Relaxed point defects in CuSCa2AlO3 (P4/nmm)

Each is one defect in a periodic cell, named by the atoms that it adds and removes. Nearby atoms may have rearranged, and its site needn't be the most stable one. Unless it was free, the lattice is the bulk crystal's, which may come from another functional.

One O vacancy (Al16Ca32Cu16O47S16, charge +2), relaxed in r2SCAN:
127
Lattice="7.3698 7.3698 0 -7.3698 7.3698 0 0 0 15.0534" pbc="T T T"
Cu -0.914 8.286 0.016
Cu 2.762 8.292 0.023
Cu 6.447 8.286 0.016
S -2.753 4.598 1.502
S 0.913 4.614 1.499
S -6.425 8.29 1.524
S -2.785 8.289 1.521
S 0.919 8.291 1.515
S 4.609 8.289 1.512
S -2.751 11.982 1.502
S 0.91 11.967 1.5
Ca 2.766 2.85 2.706
Ca -4.607 6.36 2.708
Ca -0.956 2.759 2.842
Ca -0.888 6.453 2.845
Ca 6.416 6.453 2.843
Ca -0.887 10.127 2.844
Ca 2.764 6.455 2.877
Ca 2.763 10.126 2.878
O 1.061 2.626 4.328
O -6.312 6.585 4.332
O -2.902 6.586 4.33
O -2.902 9.996 4.329
O -4.606 4.632 4.352
O -0.921 4.605 4.363
O 2.764 4.581 4.353
O 0.938 6.431 4.42
O 4.591 6.432 4.42
O -0.827 8.292 4.405
O 2.764 8.288 4.38
O 6.354 8.293 4.396
O 0.942 10.148 4.42
O 4.585 10.15 4.421
O -0.921 11.974 4.362
Al -2.787 4.629 4.688
Al 0.946 4.581 4.688
Al 4.583 4.582 4.688
Al 0.969 8.29 4.74
Al 4.56 8.291 4.739
Al 0.946 11.999 4.688
Al 0.683 0.921 4.767
Al -2.528 8.291 4.77
Ca -1.031 2.837 6.332
Ca 2.765 2.801 6.337
Ca -4.606 6.408 6.337
Ca -0.807 6.368 6.33
Ca 6.339 6.372 6.331
Ca 2.766 6.451 6.289
Ca 2.763 10.131 6.29
Ca -0.807 10.211 6.33
O 0.9 4.535 6.484
O -2.743 4.676 6.484
O -6.335 8.294 6.482
O -2.895 8.292 6.481
O 0.954 8.29 6.531
O 4.577 8.292 6.53
O -2.741 11.906 6.484
O 0.899 12.044 6.484
O -0.935 2.768 8.55
O -0.908 6.443 8.547
O 2.767 6.405 8.545
O 6.435 6.443 8.549
O -0.905 10.135 8.548
O 2.765 10.172 8.545
O 2.762 2.769 8.566
O -4.606 6.443 8.565
Ca -2.771 4.623 8.815
Ca 0.929 4.587 8.816
Ca -6.442 8.29 8.801
Ca -2.773 8.29 8.8
Ca 0.935 8.289 8.815
Ca 4.594 8.289 8.816
Ca -2.77 11.956 8.815
Ca 0.93 11.993 8.816
Al -0.928 2.763 10.347
Al -0.914 6.447 10.345
Al 2.765 6.438 10.343
Al 6.442 6.447 10.346
Al -0.914 10.132 10.345
Al 2.764 10.142 10.344
Al -4.606 6.451 10.361
Al -4.606 10.129 10.361
O 2.764 8.29 10.64
O -2.767 2.766 10.672
O 0.917 2.76 10.66
O -4.606 4.612 10.679
O -0.921 4.605 10.667
O 2.764 4.598 10.68
O 0.926 6.444 10.67
O 4.603 6.444 10.671
O -2.758 6.45 10.659
O -4.606 8.29 10.676
O -0.913 8.29 10.659
O 6.442 8.29 10.659
O -2.758 10.13 10.66
O 0.926 10.135 10.671
O -0.92 11.974 10.667
O 0.917 13.82 10.661
Ca 0.913 0.92 12.167
Ca -2.761 4.605 12.173
Ca 0.919 4.605 12.173
Ca -2.755 8.289 12.167
Ca 0.927 8.29 12.168
Ca 4.601 8.29 12.168
Ca -2.76 11.974 12.172
Ca 0.919 11.974 12.173
S -0.919 2.756 13.561
S 2.764 2.766 13.55
S -4.606 6.441 13.555
S -0.923 6.453 13.557
S 2.764 6.454 13.557
S 6.451 6.453 13.556
S -0.924 10.125 13.559
S 2.763 10.125 13.554
Cu 0.919 2.75 15.03
Cu -0.923 4.607 15.035
Cu 2.77 4.608 15.036
Cu -6.455 6.462 15.028
Cu -2.757 6.456 15.029
Cu 0.923 6.458 15.022
Cu 4.606 6.452 15.023
Cu -4.607 8.291 15.014
Cu -2.76 10.122 15.026
Cu 0.924 10.125 15.023
Cu 4.6 10.128 15.022
Cu -0.922 11.977 15.034
Cu 2.764 11.964 15.038

One O vacancy (Al16Ca32Cu16O47S16, charge +1, atomic moments summing to 0.4 μB), loosely relaxed in r2SCAN:
127
Lattice="7.3698 7.3698 0 -7.3698 7.3698 0 0 0 15.0534" pbc="T T T"
Cu -4.603 4.602 0.004
Cu -0.923 4.608 0.001
Cu 2.767 4.6 0.003
Cu -0.916 8.287 0.011
Cu 2.762 8.292 0.019
Cu 6.449 8.286 0.012
Cu -0.923 11.977 0
S -2.761 4.604 1.506
S 0.919 4.607 1.503
S -6.443 8.291 1.519
S -2.768 8.29 1.515
S 0.92 8.291 1.511
S 4.609 8.29 1.508
S -2.76 11.976 1.506
S 0.919 11.974 1.503
Ca 2.764 2.789 2.808
Ca -4.606 6.422 2.807
Ca -0.941 2.764 2.865
Ca -0.902 6.448 2.865
Ca 6.43 6.447 2.865
Ca 2.764 6.453 2.885
Ca -0.901 10.132 2.865
Ca 2.764 10.127 2.885
O 0.987 2.711 4.363
O -2.77 2.769 4.405
O -4.606 4.612 4.384
O -0.921 4.606 4.371
O 2.764 4.6 4.385
O 0.926 6.442 4.405
O 4.602 6.442 4.405
O -6.384 6.501 4.365
O -2.829 6.502 4.363
O -0.878 8.292 4.407
O 2.764 8.29 4.384
O 6.406 8.291 4.402
O -2.829 10.079 4.364
O 0.928 10.139 4.405
O -0.921 11.974 4.371
Al 0.798 0.921 4.723
Al -2.776 4.615 4.704
Al 0.934 4.596 4.705
Al 4.594 4.596 4.705
Al -2.64 8.29 4.725
Al 0.943 8.29 4.729
Al 4.585 8.29 4.728
Al 0.933 11.984 4.705
Ca -0.977 2.807 6.301
Ca 2.763 2.778 6.311
Ca -4.604 6.432 6.311
Ca -0.863 6.401 6.3
Ca 6.39 6.402 6.301
Ca 2.764 6.455 6.28
Ca 2.763 10.127 6.28
Ca -0.861 10.181 6.301
O -2.736 4.638 6.499
O 0.893 4.574 6.5
O -6.367 8.291 6.485
O -2.854 8.291 6.485
O 0.951 8.291 6.522
O 4.58 8.291 6.521
O -2.736 11.942 6.5
O 0.893 12.008 6.5
O -0.926 2.759 8.543
O 2.766 6.42 8.542
O 6.443 6.45 8.543
O -0.916 6.451 8.542
O -0.914 10.128 8.543
O 2.765 10.158 8.542
O 2.763 2.766 8.554
O -4.606 6.444 8.555
Ca -2.771 4.613 8.796
Ca 0.929 4.597 8.797
Ca -6.448 8.29 8.788
Ca -2.765 8.29 8.788
Ca 0.922 8.29 8.798
Ca 4.607 8.289 8.799
Ca -2.771 11.967 8.797
Ca 0.93 11.982 8.797
Al -0.924 2.761 10.339
Al -4.606 6.448 10.349
Al -0.918 6.449 10.338
Al 2.765 6.441 10.337
Al 6.446 6.448 10.338
Al -4.606 10.131 10.349
Al -0.918 10.131 10.338
Al 2.764 10.139 10.337
O 2.764 8.29 10.64
O -2.765 2.765 10.664
O 0.919 2.76 10.659
O -4.606 4.609 10.674
O -0.921 4.605 10.656
O 2.764 4.601 10.674
O -2.761 6.449 10.658
O 0.924 6.445 10.663
O 4.605 6.445 10.664
O -4.606 8.29 10.666
O -0.916 8.29 10.663
O 6.445 8.29 10.663
O -2.761 10.13 10.658
O 0.924 10.134 10.663
O -0.921 11.974 10.656
O 0.919 13.819 10.659
Ca 0.916 0.92 12.163
Ca -2.761 4.605 12.165
Ca 0.919 4.605 12.165
Ca -2.759 8.289 12.163
Ca 0.925 8.29 12.162
Ca 4.603 8.29 12.162
Ca -2.761 11.974 12.165
Ca 0.919 11.974 12.165
S 2.763 2.763 13.547
S -0.922 6.448 13.548
S 6.449 6.448 13.548
S 2.763 10.13 13.548
S -0.92 2.761 13.552
S -4.606 6.445 13.551
S 2.764 6.449 13.551
S -0.922 10.13 13.551
Cu 0.92 2.754 15.036
Cu 4.606 6.447 15.03
Cu -6.453 6.458 15.033
Cu -2.759 6.452 15.035
Cu 0.921 6.453 15.027
Cu -4.608 8.292 15.044
Cu -2.764 10.128 15.032
Cu 0.925 10.129 15.03
Cu 4.602 10.134 15.027

One S vacancy (Al16Ca32Cu16O48S15, charge +2), relaxed in r2SCAN:
127
Lattice="7.3698 7.3698 0 -7.3698 7.3698 0 0 0 15.0534" pbc="T T T"
Cu -0.931 4.632 0.007
Cu 2.777 4.635 0.01
Cu 0.914 6.429 0.015
Cu 0.919 10.146 0.017
Cu 2.767 11.942 0.009
Cu -0.93 11.951 0.006
Cu -0.966 8.288 0.063
Cu 2.805 8.288 0.058
S 0.922 4.473 1.493
S -2.765 4.606 1.51
S 4.608 4.607 1.512
S -2.896 8.292 1.482
S 0.921 8.289 1.474
S 4.739 8.29 1.48
S 0.92 12.11 1.493
Ca -0.964 2.807 2.933
Ca 2.806 2.807 2.933
Ca -4.563 6.405 2.933
Ca -0.932 6.436 2.907
Ca 2.774 6.436 2.907
Ca 6.404 6.405 2.934
Ca -0.931 10.146 2.907
Ca 2.772 10.145 2.906
O -0.911 0.921 4.326
O 0.921 2.752 4.332
O -6.449 6.461 4.329
O -4.617 8.291 4.326
O -2.767 2.766 4.399
O -4.604 4.604 4.403
O -0.924 4.608 4.404
O 2.766 4.608 4.403
O -2.761 6.445 4.404
O 0.921 6.442 4.359
O 4.603 6.446 4.403
O -0.928 8.291 4.358
O 2.769 8.291 4.357
O -2.761 10.136 4.4
O 0.921 10.14 4.361
O -0.924 11.974 4.403
Al 0.921 0.921 4.732
Al -2.764 4.605 4.744
Al 0.921 4.6 4.718
Al 4.606 4.605 4.744
Al -2.769 8.291 4.717
Al 0.921 8.29 4.699
Al 4.611 8.291 4.717
Al 0.92 11.983 4.717
Ca -0.932 2.77 6.303
Ca -4.605 6.442 6.303
Ca -0.915 6.449 6.284
Ca 2.757 6.45 6.284
Ca -4.595 10.139 6.303
Ca -0.925 10.133 6.284
Ca 2.767 10.132 6.284
Ca -0.923 13.811 6.303
O 0.921 0.927 6.506
O -2.764 4.611 6.525
O 0.921 4.578 6.504
O 4.606 4.611 6.525
O -2.787 8.286 6.503
O 0.921 8.297 6.489
O 4.628 8.285 6.503
O 0.92 11.993 6.503
O -0.921 2.763 8.549
O 2.763 2.762 8.549
O -4.608 6.449 8.549
O -0.922 6.446 8.542
O 2.763 6.448 8.542
O 6.449 6.448 8.549
O -0.921 10.133 8.542
O 2.762 10.132 8.542
Ca 0.921 0.922 8.781
Ca -2.764 4.606 8.787
Ca 0.921 4.603 8.776
Ca 4.607 4.606 8.787
Ca -2.766 8.29 8.776
Ca 0.922 8.291 8.772
Ca 4.607 8.29 8.776
Ca 0.92 11.976 8.777
Al -0.921 2.762 10.336
Al 2.763 2.762 10.335
Al -4.607 6.449 10.336
Al -0.921 6.449 10.331
Al 2.763 6.449 10.331
Al 6.449 6.449 10.335
Al -0.92 10.132 10.331
Al 2.762 10.132 10.331
O -2.764 2.764 10.671
O 0.921 2.764 10.67
O -4.605 4.606 10.672
O -0.923 4.605 10.673
O 2.765 4.605 10.672
O -2.764 6.447 10.672
O 0.921 6.448 10.663
O 4.606 6.447 10.672
O -4.605 8.29 10.67
O -0.921 8.29 10.664
O 2.763 8.29 10.665
O 6.447 8.29 10.669
O -2.764 10.134 10.671
O 0.921 10.133 10.665
O -0.923 11.976 10.673
O 0.921 13.816 10.67
Ca 0.921 0.921 12.133
Ca -2.764 4.605 12.144
Ca 0.921 4.618 12.137
Ca 4.606 4.605 12.144
Ca -2.752 8.29 12.137
Ca 0.921 8.29 12.149
Ca 4.594 8.29 12.137
Ca 0.92 11.963 12.137
S -0.909 2.751 13.581
S 2.753 2.751 13.58
S -4.618 6.459 13.582
S -0.917 6.452 13.565
S 2.756 6.451 13.567
S 6.46 6.462 13.58
S -0.916 10.129 13.566
S 2.757 10.127 13.566
Cu -2.783 2.788 15.019
Cu 0.923 2.825 14.956
Cu -2.745 6.423 15.02
Cu 4.588 6.423 15.02
Cu -4.55 8.291 14.965
Cu 6.397 8.292 14.967
Cu -2.743 10.161 15.02
Cu 0.922 13.762 14.956

One S vacancy (Al16Ca32Cu16O48S15, charge -2), relaxed in r2SCAN:
127
Lattice="7.3698 7.3698 0 -7.3698 7.3698 0 0 0 15.0534" pbc="T T T"
Cu 0.924 6.365 0.025
Cu 0.926 10.223 0.022
Cu -4.501 8.297 0.154
Cu 6.328 8.273 0.177
Cu 0.911 2.095 0.813
Cu -6.446 7.102 0.813
S 0.917 4.437 1.465
S -2.765 4.605 1.485
S 4.605 4.605 1.483
S -2.578 8.29 1.549
S 0.922 8.292 1.497
S 0.922 12.143 1.466
S 4.413 8.291 1.555
Ca -0.991 2.728 2.86
Ca -0.903 6.427 2.864
Ca 2.743 6.424 2.865
Ca -4.54 6.485 2.858
Ca 6.38 6.483 2.86
Ca -4.543 10.096 2.857
Ca -0.903 10.156 2.863
Ca 2.743 10.156 2.865
O 0.918 2.734 4.346
O -6.451 6.478 4.347
O -4.605 4.633 4.392
O -0.928 4.58 4.393
O 2.765 4.578 4.392
O -2.733 6.448 4.41
O 0.919 6.427 4.381
O 4.573 6.446 4.409
O -4.587 8.29 4.389
O -0.902 8.292 4.406
O 2.743 8.292 4.408
O 6.427 8.291 4.394
O -2.733 10.134 4.408
O 4.572 10.134 4.41
O 0.92 10.155 4.382
O -0.926 12.001 4.393
Al 0.921 0.922 4.706
Al -2.766 4.606 4.72
Al 0.919 4.57 4.689
Al 4.604 4.605 4.719
Al -2.738 8.292 4.713
Al 0.92 8.291 4.701
Al 4.577 8.289 4.714
Al 0.92 12.012 4.69
Ca -0.929 2.757 6.269
Ca -0.906 6.441 6.252
Ca 2.751 6.439 6.251
Ca -4.603 6.454 6.269
Ca 6.44 6.455 6.269
Ca -4.6 10.124 6.269
Ca -0.911 10.141 6.252
Ca 2.754 10.147 6.252
O 0.921 0.923 6.498
O -2.761 4.611 6.514
O 0.923 4.57 6.488
O 4.604 4.605 6.513
O -2.765 8.288 6.509
O 0.924 8.295 6.495
O 4.602 8.291 6.51
O 0.918 12.01 6.489
O -0.912 2.758 8.532
O 2.756 2.758 8.533
O -0.892 6.448 8.512
O -4.61 6.458 8.533
O 2.731 6.451 8.512
O -0.885 10.134 8.512
O 2.731 10.128 8.512
O -0.912 13.824 8.531
Ca -2.766 4.603 8.789
Ca 0.921 4.583 8.774
Ca 4.607 4.608 8.789
Ca -6.446 8.292 8.802
Ca -2.767 8.294 8.789
Ca 0.918 8.289 8.762
Ca 4.61 8.29 8.789
Ca 0.925 12.002 8.774
Al -0.922 2.757 10.342
Al -0.907 6.446 10.309
Al 2.752 6.446 10.309
Al -4.603 6.455 10.343
Al 6.447 6.456 10.34
Al -4.603 10.126 10.343
Al -0.907 10.136 10.309
Al 2.752 10.137 10.309
O 0.922 2.751 10.642
O -4.608 4.607 10.621
O -0.918 4.606 10.62
O 2.761 4.605 10.618
O -2.745 6.447 10.594
O 0.922 6.44 10.649
O 4.589 6.447 10.596
O -6.448 6.462 10.642
O -4.596 8.291 10.641
O -0.909 8.291 10.631
O 2.752 8.291 10.629
O 6.441 8.291 10.64
O -2.745 10.136 10.593
O 0.923 10.141 10.648
O 4.59 10.134 10.596
O -0.917 11.977 10.619
Ca -2.761 4.606 12.151
Ca 0.921 4.571 12.172
Ca -2.759 8.29 12.159
Ca 0.922 8.29 12.153
Ca 4.603 8.29 12.16
Ca -2.762 11.976 12.15
Ca 0.921 12.01 12.171
Ca 0.923 0.922 12.27
S -4.545 6.452 13.445
S 6.388 6.459 13.449
S -4.541 10.124 13.442
S -0.979 2.755 13.453
S -0.895 6.43 13.532
S 2.735 6.427 13.528
S -0.891 10.152 13.529
S 2.738 10.151 13.529
Cu 2.706 4.439 15.028
Cu -0.877 4.467 15.025
Cu -4.649 4.747 15.024
Cu 4.57 6.443 15.013
Cu -2.741 6.45 15.013
Cu -0.878 8.295 14.991
Cu 2.726 8.287 14.987
Cu -2.727 10.132 15.013
Cu 4.582 10.126 15.012
Cu -0.871 12.127 15.027

One S vacancy (Al16Ca32Cu16O48S15, charge +1, atomic moments summing to 0.6 μB), relaxed in r2SCAN:
127
Lattice="7.3698 7.3698 0 -7.3698 7.3698 0 0 0 15.0534" pbc="T T T"
Cu 2.764 4.601 -0.002
Cu 0.911 6.421 0.019
Cu -0.955 8.286 0.032
Cu 2.781 8.282 0.034
Cu 0.914 10.143 0.02
Cu 2.763 11.963 -0.002
Cu -0.834 0.915 0.058
Cu 0.913 2.661 0.057
Cu -6.454 6.531 0.053
Cu -4.708 8.283 0.064
S 0.921 4.52 1.487
S -2.763 4.607 1.501
S 4.608 4.607 1.5
S -2.85 8.292 1.48
S 0.917 8.288 1.484
S 4.687 8.291 1.48
S 0.921 12.054 1.487
Ca -0.949 2.794 2.895
Ca 2.793 2.794 2.895
Ca -4.576 6.42 2.895
Ca -0.929 6.44 2.891
Ca 2.772 6.44 2.891
Ca 6.42 6.42 2.895
Ca -0.928 10.144 2.891
Ca 2.771 10.142 2.891
O -0.909 0.922 4.328
O 0.922 2.753 4.332
O -6.448 6.462 4.329
O -4.616 8.292 4.329
O -2.765 2.765 4.389
O -4.604 4.605 4.391
O -0.922 4.608 4.393
O 2.766 4.608 4.39
O -2.762 6.448 4.393
O 0.922 6.445 4.369
O 4.606 6.448 4.391
O -0.924 8.292 4.369
O 2.768 8.292 4.368
O -2.761 10.135 4.388
O 0.922 10.139 4.371
O -0.922 11.976 4.392
Al 0.922 0.922 4.719
Al -2.763 4.606 4.727
Al 0.922 4.602 4.706
Al 4.607 4.606 4.726
Al -2.768 8.292 4.705
Al 0.922 8.291 4.701
Al 4.613 8.292 4.705
Al 0.922 11.983 4.706
Ca -0.93 2.769 6.284
Ca -4.605 6.443 6.284
Ca 2.761 6.448 6.272
Ca -0.916 6.45 6.272
Ca -4.595 10.14 6.284
Ca -0.924 10.134 6.272
Ca 2.768 10.136 6.272
Ca -0.921 13.814 6.284
O 0.924 0.926 6.499
O -2.762 4.61 6.515
O 0.922 4.58 6.496
O 4.608 4.61 6.514
O -2.787 8.29 6.495
O 0.924 8.297 6.492
O 4.628 8.287 6.495
O 0.92 11.997 6.496
O -0.919 2.764 8.544
O -0.92 6.448 8.537
O -4.606 6.452 8.544
O 2.764 6.453 8.537
O -4.607 10.13 8.544
O -0.919 10.135 8.537
O 2.763 10.131 8.536
O -0.92 13.818 8.544
Ca 0.92 0.922 8.786
Ca -2.764 4.607 8.784
Ca 0.923 4.604 8.777
Ca 4.606 4.608 8.784
Ca -2.765 8.291 8.776
Ca 0.92 8.292 8.774
Ca 4.611 8.291 8.776
Ca 0.923 11.979 8.777
Al -0.919 2.762 10.335
Al 2.763 2.762 10.335
Al -0.92 6.45 10.33
Al 2.763 6.45 10.33
Al -4.607 6.45 10.335
Al 6.45 6.451 10.335
Al -0.919 10.133 10.33
Al 2.763 10.133 10.329
O -0.921 0.921 10.669
O -2.764 2.765 10.664
O 0.922 2.764 10.668
O -4.605 4.607 10.665
O -0.922 4.606 10.665
O 2.765 4.606 10.666
O -6.448 6.448 10.667
O -2.763 6.448 10.665
O 0.922 6.448 10.661
O 4.607 6.448 10.666
O -4.605 8.291 10.669
O -0.922 8.291 10.662
O 2.764 8.292 10.661
O -2.763 10.135 10.664
O 0.922 10.135 10.661
O -0.922 11.977 10.666
Ca 0.922 0.921 12.169
Ca -2.764 4.605 12.157
Ca 0.921 4.604 12.158
Ca 4.606 4.605 12.158
Ca -2.764 8.291 12.157
Ca 0.921 8.291 12.153
Ca 4.605 8.291 12.157
Ca 0.922 11.975 12.157
S 2.748 2.747 13.584
S -0.911 2.75 13.583
S 2.756 6.448 13.567
S -4.621 6.457 13.585
S -0.918 6.452 13.561
S 6.461 6.46 13.578
S -0.918 10.129 13.565
S 2.755 10.125 13.565
Cu -0.924 4.61 15.048
Cu -2.762 6.445 15.022
Cu 4.603 6.445 15.022
Cu -2.764 10.136 15.024
Cu 4.599 10.135 15.025
Cu -0.922 11.974 15.047

One S vacancy (Al16Ca32Cu16O48S15, charge -1, atomic moments summing to 0.5 μB), relaxed in r2SCAN:
127
Lattice="7.3698 7.3698 0 -7.3698 7.3698 0 0 0 15.0534" pbc="T T T"
Cu 0.923 6.379 0.022
Cu -4.503 8.295 0.036
Cu 6.343 8.281 0.034
Cu 0.924 10.207 0.024
Cu 0.917 2.155 0.69
Cu -6.446 7.062 0.695
S 0.921 4.438 1.457
S -2.764 4.605 1.495
S -2.672 8.291 1.527
S 0.923 8.292 1.495
S 4.515 8.288 1.527
S -2.762 11.975 1.498
S 0.923 12.146 1.462
Ca -0.973 2.74 2.877
Ca -0.914 6.432 2.867
Ca 2.755 6.431 2.868
Ca -4.555 6.47 2.877
Ca 6.398 6.471 2.877
Ca -4.556 10.111 2.876
Ca -0.914 10.149 2.869
Ca 2.756 10.149 2.868
O 0.921 2.739 4.345
O -6.449 6.473 4.349
O -4.603 4.625 4.39
O -0.924 4.587 4.386
O 2.766 4.586 4.389
O -2.742 6.447 4.402
O 0.921 6.431 4.372
O 4.583 6.447 4.402
O -4.597 8.291 4.376
O -0.91 8.291 4.389
O 2.75 8.291 4.387
O 6.437 8.29 4.38
O -2.742 10.134 4.403
O 0.921 10.15 4.373
O 4.583 10.134 4.403
O -0.924 11.995 4.387
Al 0.921 0.921 4.714
Al -2.763 4.606 4.721
Al 0.921 4.579 4.692
Al 4.606 4.606 4.721
Al -2.746 8.291 4.71
Al 0.92 8.29 4.696
Al 4.586 8.291 4.711
Al 0.921 12.002 4.692
Ca -0.927 2.761 6.276
Ca -0.914 6.44 6.26
Ca 2.756 6.444 6.26
Ca 6.44 6.449 6.277
Ca -4.598 6.454 6.277
Ca -4.601 10.126 6.277
Ca -0.911 10.142 6.26
Ca 2.753 10.138 6.26
O 0.92 0.923 6.501
O -2.765 4.607 6.513
O 0.924 4.574 6.488
O 4.603 4.607 6.513
O -2.765 8.29 6.503
O 0.919 8.292 6.489
O 4.609 8.29 6.503
O 0.923 12.008 6.488
O -0.917 2.761 8.535
O -0.899 6.444 8.519
O 2.738 6.449 8.519
O -4.614 6.456 8.536
O -4.611 10.126 8.535
O -0.9 10.136 8.518
O 2.743 10.133 8.52
O -0.914 13.821 8.535
Ca 0.92 0.926 8.795
Ca -2.765 4.609 8.791
Ca 0.922 4.587 8.776
Ca 4.605 4.608 8.79
Ca -2.766 8.288 8.783
Ca 0.919 8.293 8.764
Ca 4.608 8.288 8.782
Ca 0.922 11.988 8.775
Al -0.923 2.758 10.339
Al -0.912 6.445 10.316
Al 2.753 6.444 10.316
Al -4.604 6.453 10.34
Al 6.445 6.454 10.339
Al -4.605 10.128 10.338
Al -0.912 10.136 10.315
Al 2.753 10.137 10.316
O 0.921 2.753 10.647
O -4.609 4.608 10.638
O -0.92 4.604 10.638
O 2.761 4.603 10.638
O -2.751 6.449 10.618
O 4.592 6.449 10.616
O -6.449 6.459 10.643
O -4.6 8.291 10.646
O -0.913 8.291 10.639
O 2.754 8.291 10.637
O 6.441 8.291 10.646
O -2.751 10.132 10.614
O 4.592 10.131 10.614
O -0.919 11.978 10.636
O 0.92 6.441 10.653
O 0.92 10.14 10.654
Ca 0.921 0.92 12.235
Ca -2.764 4.605 12.156
Ca 0.92 4.578 12.171
Ca 4.606 4.606 12.155
Ca -2.761 8.291 12.16
Ca 0.92 8.29 12.155
Ca 4.602 8.29 12.159
Ca 0.921 12.005 12.169
S -0.957 2.75 13.491
S -0.901 6.436 13.545
S 2.742 6.437 13.541
S -4.573 6.459 13.492
S 6.412 6.458 13.49
S -4.571 10.123 13.493
S -0.899 10.146 13.542
S 2.742 10.144 13.542
Cu -0.878 4.487 15.026
Cu 2.72 4.498 15.025
Cu -4.657 4.718 15.024
Cu -2.74 6.431 15.018
Cu 4.575 6.417 15.018
Cu -0.895 8.294 15.02
Cu 2.743 8.291 15.02
Cu 4.576 10.142 15.019
Cu -2.733 10.154 15.019
Cu -0.864 12.089 15.024

One Ca vacancy (Al16Ca31Cu16O48S16, charge -2), relaxed in r2SCAN:
127
Lattice="7.3698 7.3698 0 -7.3698 7.3698 0 0 0 15.0534" pbc="T T T"
Cu -0.919 0.918 0.021
Cu -4.603 4.606 0.014
Cu -0.923 4.608 0.009
Cu 2.765 4.6 0.014
Cu -4.608 8.294 0.017
Cu -0.914 8.291 0.024
Cu 2.76 8.294 0.022
Cu -0.923 11.981 0.01
S 0.922 0.924 1.506
S -2.763 4.608 1.506
S 0.921 4.619 1.505
S 4.607 4.608 1.505
S -2.752 8.294 1.505
S 0.922 8.293 1.53
S 4.595 8.293 1.507
S 0.921 11.968 1.506
Ca -0.933 2.778 2.883
Ca 2.776 2.778 2.883
Ca -4.593 6.438 2.882
Ca 6.437 6.439 2.883
Ca -0.919 6.453 2.901
Ca 2.761 6.452 2.902
Ca -0.918 10.133 2.901
Ca 2.762 10.134 2.901
O 0.921 2.772 4.32
O -4.6 8.293 4.32
O 6.442 8.293 4.321
O 0.921 13.813 4.321
O -0.92 4.614 4.377
O 2.763 4.614 4.379
O 0.921 6.449 4.409
O -2.757 6.451 4.376
O 4.6 6.452 4.376
O -0.923 8.293 4.41
O 2.765 8.294 4.408
O -2.758 10.134 4.378
O 0.922 10.136 4.407
O 4.6 10.135 4.378
O -0.92 11.972 4.376
O 2.763 11.972 4.378
Al 0.922 0.923 4.64
Al -2.764 4.608 4.724
Al 0.921 4.594 4.709
Al 4.607 4.608 4.724
Al -2.778 8.293 4.708
Al 0.921 8.293 4.745
Al 4.62 8.293 4.709
Al 0.921 11.992 4.708
Ca -0.845 2.696 6.34
Ca 2.692 2.691 6.34
Ca -0.948 6.423 6.286
Ca 2.79 6.432 6.286
Ca -4.677 6.527 6.34
Ca -0.941 10.163 6.286
Ca 2.785 10.156 6.287
Ca -0.85 13.888 6.341
O 0.917 0.922 6.405
O -2.768 4.609 6.497
O 0.926 4.564 6.501
O 4.603 4.607 6.497
O -2.805 8.295 6.5
O 0.916 8.293 6.525
O 4.655 8.294 6.501
O 0.925 12.023 6.5
O -1.063 2.909 8.534
O 2.906 2.906 8.534
O -4.465 6.309 8.535
O -0.912 6.46 8.542
O 2.751 6.461 8.542
O -0.911 10.123 8.542
O 2.753 10.124 8.543
O -1.067 13.671 8.535
Ca -2.763 4.608 8.774
Ca 0.919 4.553 8.784
Ca 4.606 4.606 8.775
Ca -2.819 8.292 8.785
Ca 0.921 8.293 8.788
Ca 4.658 8.292 8.785
Ca 0.92 12.031 8.785
Al -0.893 2.738 10.287
Al 2.735 2.736 10.288
Al -0.927 6.445 10.334
Al 2.767 6.445 10.334
Al -4.634 6.478 10.288
Al 6.476 6.477 10.289
Al -0.926 10.138 10.334
Al 2.769 10.14 10.335
O 0.921 2.812 10.677
O -0.918 4.613 10.689
O 2.76 4.613 10.686
O -2.759 6.453 10.688
O 0.92 6.456 10.668
O 4.599 6.453 10.688
O -4.559 8.292 10.678
O -0.915 8.291 10.67
O 2.757 8.293 10.67
O 6.401 8.292 10.675
O -2.758 10.13 10.687
O 0.921 10.128 10.668
O 4.601 10.132 10.687
O -0.918 11.97 10.69
O 2.762 11.972 10.687
O 0.921 13.772 10.676
Ca 0.92 0.922 12.015
Ca -2.763 4.608 12.135
Ca 4.606 4.606 12.135
Ca 0.921 4.605 12.152
Ca -2.767 8.291 12.152
Ca 0.921 8.292 12.154
Ca 4.609 8.292 12.151
Ca 0.922 11.98 12.152
S -0.919 2.761 13.566
S 2.76 2.761 13.563
S -4.609 6.452 13.566
S -0.916 6.456 13.561
S 2.759 6.454 13.565
S 6.451 6.453 13.563
S -0.915 10.129 13.564
S 2.757 10.13 13.561
Cu -2.766 2.768 15.029
Cu 0.923 2.76 15.035
Cu -2.763 6.449 15.031
Cu 4.608 6.448 15.031
Cu -6.449 6.457 15.032
Cu 0.92 6.456 15.044
Cu -2.766 10.139 15.028
Cu 0.924 10.131 15.048
